Relaxed structures: In0.1875Al0.8125As/Al0.1875Ga0.8125As0.8125Sb0.1875 on GaAs(001)

Each layer is strained to the substrate's lattice, and an alloy is one quasirandom cell.

A superlattice of the two layers (Al25As43Ga19In4Sb5), relaxed in r2SCAN:
96
Lattice="7.9917 0 0 0 7.9917 0 0 0 34.9598" pbc="T T T"
Al 3.968 4.002 0.686
Al 3.993 7.989 0.657
Al 0.024 4.087 0.831
In 7.981 7.899 0.8
As 2.048 4.02 2.206
As 5.942 4.018 2.16
As 2.142 7.983 2.244
As 5.837 7.982 2.247
Al 2.052 2.01 3.62
Al 5.932 2.02 3.606
Al 5.909 5.982 3.637
Al 2.074 5.995 3.652
As 7.985 1.999 4.911
As 7.984 6 4.914
As 3.996 2.009 5.133
As 3.996 5.989 5.174
Al 3.995 0.012 6.584
In 7.986 0.003 6.561
Al 3.993 3.989 6.577
In 7.989 3.999 6.558
As 2.09 0.004 8.109
As 5.896 0.004 8.11
As 2.101 3.995 8.091
As 5.885 3.995 8.091
Al 2.044 2.01 9.51
Al 5.944 2.009 9.507
Al 2.045 5.984 9.508
Al 5.943 5.985 9.505
As 7.988 2.089 10.837
As 7.988 5.904 10.839
As 3.997 1.993 10.999
As 3.997 6.001 10.999
In 0.002 0.003 12.382
Al 3.995 0.001 12.432
Al 4.005 3.996 12.41
Al 7.981 3.993 12.355
As 1.981 3.991 13.787
As 6.009 3.991 13.83
As 2.083 0.004 13.935
As 5.91 0.004 13.931
Al 2.008 2.046 15.277
Al 5.986 2.018 15.305
Al 1.996 5.945 15.258
Al 5.995 5.972 15.286
As 0.016 2.025 16.704
As 3.983 2.037 16.722
As 3.982 5.948 16.672
As 0.014 5.968 16.697
Al 0.105 7.991 18.076
Ga 3.917 7.962 18.056
Ga 4.005 4.021 18.171
Al 7.985 3.998 18.171
As 2.008 4.013 19.564
As 5.985 4.024 19.618
As 2.02 7.966 19.585
Sb 5.983 7.976 19.593
Ga 2.074 2.014 20.953
Ga 2.008 5.964 21.043
Ga 5.889 2.084 21.074
Ga 5.991 5.922 21.162
Sb 0.026 2.023 22.523
As 3.945 2.034 22.521
As 0.041 5.943 22.529
As 3.962 5.96 22.532
Ga 3.913 0.001 23.9
Ga 3.975 3.998 24.01
Ga 0.101 7.892 23.975
Al 0.011 4.083 24.101
As 2.015 4.007 25.468
As 5.973 4.011 25.478
As 2.023 7.975 25.456
Sb 5.985 7.979 25.453
Ga 2.004 2.009 26.874
Ga 2.019 5.978 26.891
Ga 5.996 2.078 26.975
Ga 5.979 5.916 26.996
As 0.04 2.033 28.355
As 3.966 2.021 28.353
As 0.039 5.959 28.355
As 3.963 5.968 28.353
Al 0.106 0 29.72
Ga 3.926 7.976 29.726
Al 0.026 3.995 29.834
Ga 3.97 4.01 29.799
As 5.967 4.015 31.216
As 2.017 7.969 31.241
As 2.024 4.005 31.253
Sb 5.997 7.978 31.255
Ga 2.092 1.995 32.634
Ga 5.882 2.106 32.71
Ga 2.016 5.977 32.712
Ga 5.978 5.891 32.785
As 0.019 5.876 34.149
As 3.967 2.014 34.203
Sb 0.013 2.092 34.153
As 3.977 5.978 34.202
